Relaxed structures: Y3AgIn5

One point defect at a time was put into Y3AgIn5: Y vacancy; In vacancy (9-fold site); In vacancy (12-fold site). The perfect cell has 27 atoms. Its lattice was held, and the atoms relaxed.

Y3AgIn5 (P31m), relaxed in r2SCAN:
{"group": "P31m", "cell": {"a": 7.538, "c": 4.513}, "sites": [["Ag", "1a", 0, 0, 0.9996], ["In", "2b", "1/3", "2/3", 0.5002], ["In", "3c", 0, 0.2439, 0.4999], ["Y", "3c", 0, 0.5917, 0.0002]]}

Y3AgIn5 (P31m), relaxed in PBEsol:
{"group": "P31m", "cell": {"a": 7.474, "c": 4.445}, "sites": [["Ag", "1a", 0, 0, 0.0002], ["In", "2b", "1/3", "2/3", 0.4999], ["In", "3c", 0, 0.7559, 0.5001], ["Y", "3c", 0, 0.4084, 0.9999]]}

A neutral Y vacancy in Y3AgIn5 (P31m), 27-atom cell, relaxed in r2SCAN:
26
Lattice="3.7692 -6.5284 -4.5129 -7.5383 0 -4.5129 3.7692 6.5284 -4.5129" pbc="T T T"
In -0.934 -1.585 -11.276
In 1.84 0.017 -11.276
In -0.916 1.587 -11.347
Y -3.115 0.041 -9.065
Y 1.522 2.718 -9.065
Y -2.174 -3.865 -8.988
Y 1.558 -2.699 -8.999
Ag 0.006 -0.01 -9.008
Y 4.434 -0.05 -8.988
Y -2.207 3.823 -9.044
Ag -3.748 6.492 -9.037
In -3.837 -2.167 -6.888
In 3.795 2.24 -6.888
In -0.909 1.574 -6.756
In -3.757 2.193 -6.757
In -0.02 4.35 -6.757
In 0.053 -4.334 -6.665
In 3.727 -2.212 -6.665
In -0.953 -1.596 -6.736
In 1.859 0.028 -6.736
Y -3.107 -0.009 -4.513
Ag 0.013 -0.022 -4.514
Y 1.561 2.686 -4.513
In -0.947 -1.586 -2.3
In 1.847 0.027 -2.3
In -0.898 1.556 -2.203

A neutral Y vacancy in Y3AgIn5 (P31m), 27-atom cell, relaxed in PBEsol:
26
Lattice="3.7368 -6.4723 -4.4448 -7.4736 0 -4.4448 3.7368 6.4723 -4.4448" pbc="T T T"
In -0.906 1.57 -11.171
In -0.931 -1.576 -11.101
In 1.83 0.018 -11.101
Y 1.549 -2.683 -8.859
Ag 0.012 -0.021 -8.87
Y -3.071 0.06 -8.935
Y 1.483 2.689 -8.935
Y -2.191 3.795 -8.914
Ag -3.714 6.433 -8.895
Y -2.134 -3.841 -8.845
Y 4.393 -0.073 -8.845
In -3.816 -2.148 -6.813
In 3.768 2.23 -6.813
In -0.902 1.562 -6.658
In -3.721 2.174 -6.659
In -0.022 4.31 -6.659
In -0.955 -1.582 -6.633
In 1.847 0.036 -6.633
In 0.063 -4.29 -6.537
In 3.684 -2.199 -6.537
Ag 0.006 -0.011 -4.451
Y -3.086 -0.008 -4.447
Y 1.55 2.669 -4.447
In -0.942 -1.568 -2.268
In 1.829 0.032 -2.268
In -0.889 1.54 -2.169

A neutral In vacancy (9-fold site) in Y3AgIn5 (P31m), 27-atom cell, relaxed in r2SCAN:
{"group": "R3", "cell": {"a": 13.057, "c": 13.539}, "sites": [["Ag", "9b", 0.0002, 0.334, 0.0001], ["In", "3a", 0, 0, 0.1719], ["In", "3a", 0, 0, 0.8263], ["In", "9b", 0.0058, 0.6675, 0.8336], ["In", "9b", 0.1567, 0.4159, 0.8335], ["In", "9b", 0.1641, 0.4145, 0.4997], ["In", "9b", 0.1711, 0.4317, 0.1669], ["Y", "9b", 0.0573, 0.8625, 0.3387], ["Y", "9b", 0.0585, 0.8648, 0.9994], ["Y", "9b", 0.059, 0.862, 0.6619]]}

A neutral In vacancy (9-fold site) in Y3AgIn5 (P31m), 27-atom cell, relaxed in PBEsol:
{"group": "R3", "cell": {"a": 12.945, "c": 13.334}, "sites": [["Ag", "9b", 0.0002, 0.3348, 0.6667], ["In", "3a", 0, 0, 0.4934], ["In", "3a", 0, 0, 0.8378], ["In", "9b", 0.0059, 0.6671, 0.5003], ["In", "9b", 0.1572, 0.416, 0.4999], ["In", "9b", 0.1643, 0.4142, 0.1666], ["In", "9b", 0.1715, 0.4327, 0.8337], ["Y", "9b", 0.0569, 0.863, 0.0056], ["Y", "9b", 0.0588, 0.8622, 0.3287], ["Y", "9b", 0.0592, 0.8649, 0.6658]]}

A neutral In vacancy (12-fold site) in Y3AgIn5 (P31m), 27-atom cell, relaxed in r2SCAN:
26
Lattice="3.7692 -6.5284 -4.5129 -7.5383 0 -4.5129 3.7692 6.5284 -4.5129" pbc="T T T"
In -0.93 -1.454 -11.281
In 1.724 0.078 -11.281
Y -2.223 -3.835 -9.059
Y 4.433 0.007 -9.059
Y 1.533 -2.656 -9.006
Y -3.105 -0.032 -8.956
Ag 0.008 -0.014 -8.992
Y 1.58 2.673 -8.956
Y -2.215 3.836 -9.041
In -0.025 -4.347 -6.783
In -3.797 -2.387 -6.757
In 3.777 -2.151 -6.783
In -0.941 1.63 -6.833
In 3.966 2.095 -6.757
In -3.797 2.25 -6.768
In -0.05 4.414 -6.768
In -0.944 -1.579 -6.746
In 1.84 0.027 -6.746
Y 1.561 -2.704 -4.518
Y -3.126 -0.004 -4.548
Ag -0.019 0.032 -4.497
Y 1.567 2.705 -4.548
In -0.904 -1.663 -2.279
In 1.893 -0.049 -2.279
In -0.913 1.581 -2.196
Ag 0.026 -0.045 -0.049

A neutral In vacancy (12-fold site) in Y3AgIn5 (P31m), 27-atom cell, relaxed in PBEsol:
26
Lattice="3.7368 -6.4723 -4.4448 -7.4736 0 -4.4448 3.7368 6.4723 -4.4448" pbc="T T T"
In -0.93 -1.436 -11.112
In 1.709 0.088 -11.112
Y -2.209 -3.803 -8.93
Y 1.512 -2.618 -8.877
Ag -0.003 0.005 -8.859
Y 4.398 0.011 -8.93
Y -2.203 3.816 -8.88
Y -3.079 -0.046 -8.81
Y 1.579 2.643 -8.81
In -0.023 -4.305 -6.689
In 3.74 -2.132 -6.689
In -0.932 1.614 -6.714
In -3.769 2.227 -6.665
In -0.044 4.377 -6.665
In -3.783 -2.407 -6.646
In -0.95 -1.567 -6.647
In 1.832 0.039 -6.647
In 3.976 2.072 -6.646
Y 1.546 -2.678 -4.465
Y -3.097 -0.009 -4.482
Y 1.557 2.678 -4.482
Ag -0.014 0.024 -4.433
In -0.887 -1.655 -2.241
In 1.876 -0.059 -2.241
In -0.907 1.57 -2.182
Ag 0.016 -0.028 -0.046
